Relaxed structures: amorphous As25Se75

A learned potential made each cell by melting and quenching, and DFT then relaxed it at 0 K.

A cell of the glass, with its volume free (As24Se73), relaxed in r2SCAN+rVV10:
97
Lattice="14.3081 0 0 0 14.3081 0 0 0 14.3081" pbc="T T T"
Se 12.633 0.734 0.036
Se 3.972 7.487 0.522
Se 2.073 3.516 0.607
As 10.06 13.424 0.744
Se 4.061 14.295 0.768
Se 10.183 3.736 0.979
Se 7.818 12.504 0.951
Se 5.525 2.634 1.173
Se 5.921 6.419 1.216
Se 0.872 11.072 1.218
As 12.4 3.638 1.935
Se 9.375 7.26 1.996
Se 12.485 8.965 2.278
As 13.048 14.249 2.336
Se 5.001 4.565 2.375
Se 3.212 8.385 2.574
Se 11.264 12.646 2.69
Se 8.893 3.835 2.924
Se 7.722 0.607 3.13
As 13.939 10.572 3.22
As 1.198 7.134 3.257
As 9.453 9.323 3.276
Se 4.9 12.28 3.377
Se 12.124 1.853 3.517
Se 2.414 2.417 3.507
Se 12.134 5.319 3.649
As 6.059 8.917 3.843
As 9.797 5.831 3.888
As 7.116 12.827 4.192
Se 0.745 3.768 4.493
Se 11.475 8.845 4.496
Se 0.862 9.035 4.677
Se 4.905 7.044 4.821
Se 2.106 13.451 4.888
Se 1.825 5.749 5.146
Se 4.95 10.677 5.093
Se 3.35 1.101 5.21
Se 8.067 8.727 5.175
Se 14.256 0.018 5.415
As 7.863 1.506 5.383
Se 10.122 0.654 6.025
Se 6.557 13.994 6.247
Se 6.397 6.28 6.561
Se 13.185 12.833 6.834
As 9.351 11.589 6.952
Se 11.368 5.301 7.173
Se 10.637 8.531 7.355
Se 2.515 10.595 7.448
Se 12.607 7.203 7.702
Se 7.445 10.601 8.028
Se 3.529 12.674 7.955
Se 9.691 13.773 7.976
Se 4.746 5.635 8.087
Se 4.891 2.075 8.308
Se 11.1 10.639 8.354
Se 12.679 1.909 8.461
Se 0.519 10.379 8.629
Se 1.828 2.873 8.743
Se 7.166 2.469 8.767
Se 10.232 4.59 9.14
As 4.433 7.777 9.149
As 12.849 13.872 9.052
Se 8.621 6.252 9.537
Se 2.134 7.191 9.565
As 7.309 0.266 9.836
Se 0.758 13.783 10.008
As 14.235 2.54 10.22
As 3.522 2.26 10.347
Se 7.746 11.384 10.315
Se 3.973 12.706 10.27
Se 13.395 4.828 10.455
Se 9.791 8.057 10.53
As 1.448 9.272 10.575
As 5.384 10.82 10.713
Se 9.462 0.413 10.989
As 6.099 5.077 11.02
Se 13.496 8.58 11.012
Se 5.626 7.422 11.266
Se 3.818 4.384 11.524
Se 6.15 0.787 11.946
Se 8.892 3.502 11.967
Se 0.076 12.659 11.952
As 0.476 5.61 12.29
As 8.299 1.364 12.891
Se 9.805 7.956 12.863
Se 7.364 4.902 13.096
Se 5.062 11.001 13.138
Se 0.52 3.367 13.169
As 8.311 11.417 13.153
As 13.167 8.743 13.445
Se 10.677 11.725 13.421
Se 0.442 14.285 13.604
Se 7.913 9.065 13.716
Se 3.342 12.56 13.652
As 3.797 2.157 13.838
Se 13.042 6.368 13.822
Se 1.105 9.1 14.276

A cell of the glass, with its volume free (As26Se77), relaxed in r2SCAN+rVV10:
103
Lattice="14.5822 0 0 0 14.5822 0 0 0 14.5822" pbc="T T T"
As 9.125 7.418 0.043
Se 0.839 10.738 0.145
Se 13.05 13.866 0.064
Se 11.522 7.449 0.252
Se 13.103 4.349 0.578
Se 6.489 14.018 1.079
As 14.466 6.28 1.23
As 2.342 9.183 1.237
Se 2.039 5.28 1.55
Se 14.146 2.528 1.593
Se 4.125 10.66 1.884
Se 10.916 10.854 1.88
Se 4.339 14.417 1.854
Se 5.476 8.761 1.979
Se 10.462 2.147 2.231
Se 14.541 11.568 2.167
Se 5.618 4.548 2.443
Se 8.595 7.629 2.385
Se 12.939 10.02 2.826
As 10.337 6.149 3.233
As 10.378 14.478 3.197
Se 7.619 11.513 3.315
Se 2.771 2.393 3.401
Se 6.48 2.596 3.42
As 12.528 2.614 3.429
Se 13.937 6.131 3.574
As 9.651 10.292 3.844
As 4.677 1.026 3.97
Se 4.528 5.721 4.16
Se 12.463 0.36 4.345
Se 2.422 12.99 4.329
Se 8.661 5.042 4.502
Se 8.509 0.387 4.74
As 1.396 6.759 4.796
Se 11.414 7.577 4.863
Se 1.303 1.841 5.138
Se 1.397 9.18 5.087
Se 6.36 8.573 5.254
Se 4.301 11.91 5.267
Se 10.409 12.039 5.411
As 8.091 12.719 5.398
Se 9.842 3.275 5.457
Se 0.65 12.257 5.697
As 6.012 6.291 6.026
Se 9.748 8.107 6.49
As 14.033 8.806 6.473
Se 4.985 2.93 6.622
As 1.61 3.593 6.798
Se 0.215 6.547 6.881
Se 3.877 6.355 7.162
Se 6.794 9.69 7.379
Se 4.404 12.953 7.362
As 0.49 13.978 7.425
Se 14.052 2.735 7.554
Se 12.799 13.134 7.612
Se 11.079 1.494 7.737
Se 6.768 1.913 7.698
As 10.169 3.781 7.8
As 11.401 7.493 8.129
Se 3.243 2.607 8.292
As 2.781 11.417 8.35
Se 8.774 13.872 8.601
Se 7.931 3.743 8.697
Se 14.303 9.516 8.795
As 4.341 8.002 8.864
Se 6.759 7.952 8.922
Se 11.984 9.688 9.058
Se 1.415 12.993 9.466
Se 9.892 6.639 9.822
As 10.507 0.521 9.858
Se 7.29 12.695 9.945
Se 12.366 13.551 9.908
As 13.826 2.944 9.952
As 13.493 6.666 10.313
Se 5.463 14.249 10.3
Se 0.523 4.888 10.534
Se 3.766 10.596 10.457
Se 1.109 1.579 10.637
Se 4.585 4.621 10.847
Se 3.603 6.781 10.789
Se 11.53 5.346 10.975
Se 8.68 2.684 11.816
Se 9.613 10.967 12.092
Se 3.037 12.071 12.104
As 8.079 4.968 12.254
Se 14.082 7.925 12.327
Se 4.874 13.593 12.433
As 11.746 8.378 12.594
Se 11.727 0.242 12.866
Se 5.759 4.697 12.877
As 0.465 1.917 12.97
Se 11.761 10.761 12.961
Se 6.066 10.367 13.242
Se 9.523 14.223 13.298
Se 0.403 14.08 13.38
Se 3.266 8.341 13.709
Se 2.625 2.396 13.902
Se 2.581 4.75 13.914
Se 6.469 1.172 14.01
Se 8.135 11.03 14.032
As 8.78 1.822 14.07
As 5.613 8.169 14.213
Se 8.682 5.039 14.58

A cell of the glass, with its volume free (As24Se73), relaxed in r2SCAN+rVV10:
97
Lattice="14.29 0 0 0 14.29 0 0 0 14.29" pbc="T T T"
Se 3.944 2.887 0.24
Se 9.056 10.429 0.266
As 2.406 6.785 0.387
Se 7.384 1.477 0.514
Se 12.496 10.913 0.503
Se 5.412 4.59 0.844
Se 13.637 7.07 0.795
Se 10.624 13.984 0.874
Se 1.944 3.645 1.285
Se 12.227 3.817 1.865
Se 6.39 11.718 1.891
As 8.604 0.206 2.134
As 9.765 3.863 2.135
Se 6.566 8.004 2.128
As 4.879 9.78 2.151
Se 13.908 14.077 2.455
Se 2.576 7.451 2.721
Se 1.735 0.615 2.797
As 13.015 5.856 2.847
Se 11.972 10.577 2.78
Se 10.859 7.028 3.115
As 8.342 11.079 3.136
Se 13.704 9.194 3.53
Se 9.263 2.005 3.612
Se 2.463 3.823 3.554
As 4.01 5.711 3.592
Se 1.228 10.743 3.597
Se 4.941 0.324 3.883
Se 7.622 8.929 4.008
Se 9.677 5.274 4.097
Se 2.977 13.419 4.3
Se 12.871 14.121 4.62
Se 12.114 1.942 5.137
Se 6.136 3.624 5.144
Se 7.632 12.219 5.16
Se 1.884 9.667 5.65
Se 4.171 9.698 5.703
As 4.671 1.784 5.797
Se 3.339 6.002 5.901
Se 10.654 10.392 6.048
As 9.707 12.616 6.294
Se 13.973 2.944 6.388
Se 13.141 5.112 6.426
Se 5.452 5.229 6.715
As 12.962 10.898 6.676
Se 4.6 11.779 6.876
Se 6.277 0.439 7.023
As 10.982 4.671 7.45
Se 10.464 7.028 7.473
As 2.364 12.062 7.737
Se 7.403 8.819 7.92
Se 12.799 12.866 8.034
Se 8.439 3.061 8.14
As 1.396 1.034 8.19
As 8.242 6.592 8.328
Se 13.247 9.085 8.341
Se 8.385 12.28 8.291
Se 2.55 3.122 8.458
Se 5.24 8.18 8.504
Se 6.597 1.734 8.921
Se 3.076 13.893 9.18
Se 2.23 6.599 9.258
Se 2.479 10.208 9.283
Se 11.564 4.132 9.734
Se 9.653 13.562 9.781
As 11.457 11.97 9.87
Se 14.019 1.241 9.953
As 9.827 2.443 10.019
Se 0.247 10.128 9.979
As 0.558 5.132 10.166
As 3.411 2.806 10.717
Se 5.046 4.562 10.711
Se 8.513 6.661 10.743
Se 5.175 8.134 10.9
Se 5.756 11.743 10.89
As 10.911 6.955 10.984
As 0.347 13.506 11.09
As 3.565 6.393 11.296
Se 7.821 10.688 11.257
Se 14.033 6.838 11.732
Se 5.695 13.93 11.734
Se 8.326 3.167 11.807
Se 11.176 9.319 11.756
Se 12.398 12.977 11.859
Se 1.701 3.986 11.971
As 8.813 1.052 12.874
Se 10.738 5.773 13.069
Se 1.019 0.121 13.235
Se 7.585 9.311 13.151
As 13.103 5.372 13.431
Se 2.603 12.695 13.641
Se 4.645 13.782 13.863
Se 10.872 1.685 13.963
Se 2.115 9.109 13.985
Se 4.349 9.819 14.042
Se 4.87 6.658 14.092
As 11.043 9.065 14.119

A cell of the glass, with its volume free (As26Se77), relaxed in r2SCAN+rVV10:
103
Lattice="14.4377 0 0 0 14.4377 0 0 0 14.4377" pbc="T T T"
As 11.192 9.402 0.112
Se 9.693 3.802 0.406
As 7.295 3.928 0.48
Se 3.245 7.412 0.666
Se 0.197 13.672 0.776
Se 1.1 4.293 0.864
Se 8.389 0.136 1.077
Se 3.936 1.933 1.4
Se 9.149 7.312 1.361
As 12.538 5.725 1.512
Se 5.124 6.242 1.466
Se 10.104 10.997 1.59
Se 4.852 13.227 1.632
Se 14.162 7.488 1.808
As 8.26 9.543 1.822
As 2.711 10.709 2.095
Se 5.13 10.897 2.089
Se 12.593 2.05 2.201
As 1.781 6.243 2.185
Se 13.103 13.15 2.53
Se 7.149 3.533 2.821
As 6.639 14.432 2.799
Se 10.874 6.862 2.932
As 0.464 2.075 3.004
Se 13.371 10.882 3.015
As 4.666 3.48 3.086
Se 2.238 12.648 3.508
Se 5.651 8.195 3.879
Se 2.195 9.256 3.971
Se 9.772 13.212 4.147
Se 7.467 12.629 4.177
Se 0.575 4.102 4.341
Se 9.959 1.105 4.377
Se 3.936 1.527 4.437
Se 4.352 6.191 4.403
As 0.784 11.099 4.646
Se 14.163 0.854 5.038
Se 10.137 9.404 5.039
Se 13.535 7.736 5.255
Se 10.892 3.908 5.425
Se 5.274 9.464 5.816
As 7.686 2.837 6.18
As 14.291 2.881 6.328
Se 8.952 4.913 6.257
Se 5.152 1.179 6.424
As 10.923 1.649 6.548
Se 8.638 10.392 6.534
Se 3.947 6.125 6.71
As 11.752 8.649 6.653
As 7.172 8.488 6.912
Se 0.253 6.612 6.997
Se 2.305 7.754 7.232
Se 2.92 11.517 7.343
As 2.221 0.202 7.449
Se 5.719 3.244 7.487
Se 1.861 2.585 7.68
Se 6.128 12.561 7.753
Se 9.02 1.799 7.938
As 0.599 11.462 8.04
Se 11.201 6.765 8.107
Se 11.881 10.582 8.158
Se 0.009 13.812 8.195
Se 9.399 12.406 9.11
Se 6.706 9.023 9.207
Se 7.52 5.329 9.303
As 4.216 12.215 9.255
Se 3.376 0.05 9.579
Se 11.615 4.135 9.567
As 7.316 13.602 9.593
As 5.633 6.869 9.659
Se 13.675 5.379 10.037
Se 10.351 7.959 9.97
Se 12.176 9.433 10.176
As 1.125 8.834 10.389
Se 0.621 11.18 10.46
Se 11.757 0.46 10.62
Se 3.544 9.068 10.671
As 1.736 2.681 10.954
Se 3.483 4.36 10.982
Se 10.408 13.008 11.12
Se 6.881 11.916 11.282
Se 5.391 2.904 11.433
Se 10.809 3.429 11.612
As 7.105 4.623 11.602
Se 13.808 14.377 11.632
Se 0.148 4.322 11.868
Se 5.886 6.686 12.047
Se 8.025 1.465 12.131
Se 0.405 8.304 12.628
Se 3.489 12.186 12.732
Se 9.536 9.702 12.767
Se 3.759 9.852 12.866
As 9.973 5.335 12.981
Se 5.721 12.904 13.035
Se 2.2 1.67 13.12
Se 12.497 11.04 13.298
Se 12.063 6.353 13.651
Se 0.255 10.343 13.771
As 12.779 14.412 13.849
Se 7.542 9.213 13.939
Se 6.92 1.458 14.115
As 3.177 3.576 14.207
Se 12.928 2.352 14.34

A cell of the glass, with its volume free (As24Se73), relaxed in r2SCAN+rVV10:
97
Lattice="14.3789 0 0 0 14.3789 0 0 0 14.3789" pbc="T T T"
Se 7.594 10.341 0.727
Se 11.511 10.605 0.674
As 12.993 1.574 0.774
Se 12.882 5.873 0.862
Se 0.816 11.62 0.935
Se 3.691 3.369 1.226
Se 5.395 5.016 1.168
Se 9.501 0.131 1.31
Se 4.31 9.534 1.539
As 12.965 12.398 1.528
As 7.375 8.123 1.62
Se 10.919 1.806 2.088
Se 2.369 8.4 2.128
Se 5.121 0.352 2.294
Se 0.153 0.614 2.428
Se 13.065 4.236 2.607
Se 9.571 7.727 2.576
As 0.801 10.145 2.816
Se 9.445 12.724 2.82
Se 5.898 9.14 3.287
Se 5.666 12.684 3.337
Se 10.354 9.688 3.646
As 1.635 3.053 3.835
Se 13.411 7.443 3.839
Se 5.122 1.931 4.026
Se 7.744 4.746 4.057
Se 2.128 11.577 4.195
Se 14.051 1.753 4.447
Se 7.705 13.187 4.378
As 13.488 5.234 4.803
Se 11.721 13.558 5.115
Se 3.099 1.653 5.167
Se 8.943 1.975 5.153
Se 1.474 5.022 5.226
As 9.816 4.265 5.288
Se 6.15 4.609 5.793
Se 13.059 8.653 5.791
As 5.468 6.911 5.883
Se 10.693 8.985 5.85
As 1.899 10.057 6.043
Se 7.602 10.597 6.079
Se 10.099 0.38 6.438
Se 13.659 13.548 6.444
Se 4.26 10.003 6.523
Se 7.399 8.177 7.258
Se 9.028 4.921 7.46
Se 3.953 6.44 7.628
As 13.484 11.484 7.689
Se 13.799 2.19 7.861
Se 1.502 11.521 7.904
Se 7.545 11.88 7.958
Se 4.507 0.185 8.091
As 1.695 1.161 8.205
Se 10.796 6.205 8.326
As 4.895 2.458 8.478
As 3.915 8.705 8.527
As 9.944 12.011 8.487
Se 2.622 3.301 8.734
Se 13.989 4.397 8.717
Se 8.32 1.778 8.993
Se 6.265 8.689 9.2
Se 13.41 8.521 9.499
Se 10.011 9.869 9.58
As 10.44 1.005 9.843
Se 11.943 4.762 9.796
Se 12.992 12.239 9.908
Se 1.341 0.188 10.428
Se 9.504 13.242 10.517
As 6.968 0.575 10.583
Se 7.49 4.781 10.553
Se 4.036 11.628 10.576
As 12.142 10.134 10.776
Se 5.332 2.392 10.905
As 3.65 14.138 10.909
As 8.468 6.939 11.106
Se 2.452 6.265 11.29
As 13.59 7.116 11.479
Se 7.348 11.055 11.516
Se 1.746 9.833 11.917
Se 10.202 1.978 12.021
Se 3.542 8.233 11.981
As 5.89 5.088 12.306
Se 10.096 5.854 12.502
As 5.208 11.155 12.618
Se 8.194 0.934 12.7
Se 6.695 7.401 12.682
Se 11.559 7.679 12.742
Se 0.134 8.681 13.148
As 8.777 9.861 13.06
Se 10.421 11.669 13.232
Se 2.898 3.349 13.395
Se 3.26 14.092 13.356
Se 5.494 13.415 13.521
Se 14.106 4.714 13.612
As 2.001 5.586 13.598
Se 12.831 13.854 14.003
Se 6.996 3.993 14.193

A cell of the glass, with its volume free (As26Se77), relaxed in r2SCAN+rVV10:
103
Lattice="14.5944 0 0 0 14.5944 0 0 0 14.5944" pbc="T T T"
As 12.992 4.773 0.119
Se 10.741 3.857 0.206
As 9.492 5.903 0.194
Se 4.842 9.828 0.216
Se 1.954 11.909 0.432
As 10.124 12.357 0.595
Se 7.381 4.936 0.741
Se 1.339 7.335 0.688
As 2.361 5.187 1.039
As 0.717 13.941 1.11
Se 12.305 7.012 1.396
Se 6.892 12.596 1.694
Se 10.443 14.483 1.736
Se 13.937 3.598 1.837
Se 2.749 0.28 2.034
Se 10.386 10.682 2.406
Se 14.433 7.361 2.465
Se 8.168 3.532 2.569
Se 4.77 9.785 2.564
As 12.724 10.629 2.963
Se 6.87 14.541 3
Se 6.865 10.724 3.129
As 11.735 2.571 3.224
Se 5.369 5.754 3.383
As 5.909 3.386 3.455
As 9.17 14.138 3.746
Se 11.264 4.719 4.235
Se 13.062 12.731 4.154
Se 1.405 10.52 4.339
Se 2.359 3.588 4.399
Se 2.502 7.313 4.503
Se 9.607 1.736 4.571
Se 12.431 9.025 4.795
Se 13.389 1.997 4.924
As 10.027 8.872 4.928
As 3.473 12.81 4.91
As 3.801 5.378 5.196
As 13.438 4.369 5.318
Se 6.422 3.132 5.82
Se 3.246 10.581 5.795
As 0.035 11.915 5.813
Se 1.498 13.847 5.943
Se 0.8 6.987 6.059
Se 5.347 13.721 6.105
Se 7.972 4.864 6.159
Se 2.962 2.322 6.292
Se 9.464 10.56 6.583
Se 10.2 7.172 6.661
Se 6.558 6.608 6.79
Se 11.216 14.232 6.81
Se 12.746 4.139 7.629
As 10.042 1.532 7.78
Se 8.239 14.53 7.793
As 1.965 3.792 7.951
As 1.398 8.295 8.035
As 12.82 6.526 8.159
Se 3.544 7.262 8.317
As 9.756 8.909 8.305
As 11.895 12.469 8.321
As 4.926 13.66 8.484
Se 6.373 11.729 8.836
Se 0.461 2.194 8.916
Se 6.371 0.904 8.974
Se 12.049 9.37 9.13
Se 6.56 6.203 9.162
Se 2.164 0.578 9.287
Se 13.802 13.613 9.263
Se 3.867 3.665 9.473
Se 0.25 6.759 9.514
Se 0.583 11.644 9.546
As 4.142 9.057 9.803
Se 11.252 5.996 9.906
Se 10.668 1.351 10.117
Se 6.462 8.314 10.099
Se 10.319 12.125 10.133
As 9.143 14.183 10.691
Se 3.327 1.817 10.88
As 11.293 8.126 11.075
Se 5.721 11.412 11.096
Se 1.913 11.921 11.389
Se 8.932 3.987 11.554
Se 2.998 8.438 11.834
Se 6.84 3.105 11.882
As 3.753 6.155 12.039
Se 1.461 5.408 12.151
Se 13.364 8.049 12.336
Se 8.839 6.194 12.443
Se 7.517 11.628 12.635
As 12.258 13.723 12.554
Se 10.018 14.462 12.999
Se 8.321 9.519 13.24
Se 0.759 10.943 13.303
Se 0.708 0.425 13.567
Se 6.702 14.377 13.555
Se 13.052 1.079 13.696
Se 1.595 3.79 13.787
Se 7.128 1.938 14.014
Se 6.383 8.281 14.016
Se 4.445 2.606 14.331
Se 12.343 8.805 14.325
Se 4.301 5.944 14.414
Se 12.375 12.039 14.357
Se 3.898 0.403 14.511
